Relaxed surfaces of BiOI (P4/nmm)

Miller indices refer to the conventional cell with roughly a = 4.0 Å, c = 8.8 Å. A slab's termination, or an adsorbate's site, needn't be the most stable one. Unless it was free, the lattice is the bulk crystal's, which may come from another functional.

A (001) slab (4 Bi, 4 I and 4 O atoms), relaxed in r2SCAN+rVV10:
12
Lattice="3.9448 0 0 0 3.9448 0 0 0 29.4487" pbc="T T F"
I 2.959 2.959 6.946
Bi 0.986 0.986 8.817
O 2.959 0.986 10.053
O 0.986 2.959 10.053
Bi 2.959 2.959 11.29
I 0.986 0.986 13.152
I 2.959 2.959 16.297
Bi 0.986 0.986 18.159
O 2.959 0.986 19.395
O 0.986 2.959 19.395
Bi 2.959 2.959 20.632
I 0.986 0.986 22.502

A (001) slab (6 Bi, 6 I and 6 O atoms), relaxed in r2SCAN+rVV10 with the first 6 atoms held:
18
Lattice="3.9448 0 0 0 3.9448 0 0 0 38.3888" pbc="T T F"
I 2.959 2.959 16.17
Bi 0.986 0.986 17.978
O 2.959 0.986 19.194
O 0.986 2.959 19.194
Bi 2.959 2.959 20.411
I 0.986 0.986 22.219
I 2.959 2.959 6.822
Bi 0.986 0.986 8.692
O 2.959 0.986 9.93
O 0.986 2.959 9.93
Bi 2.959 2.959 11.167
I 0.986 0.986 13.026
I 2.959 2.959 25.363
Bi 0.986 0.986 27.222
O 2.959 0.986 28.459
O 0.986 2.959 28.459
Bi 2.959 2.959 29.696
I 0.986 0.986 31.566
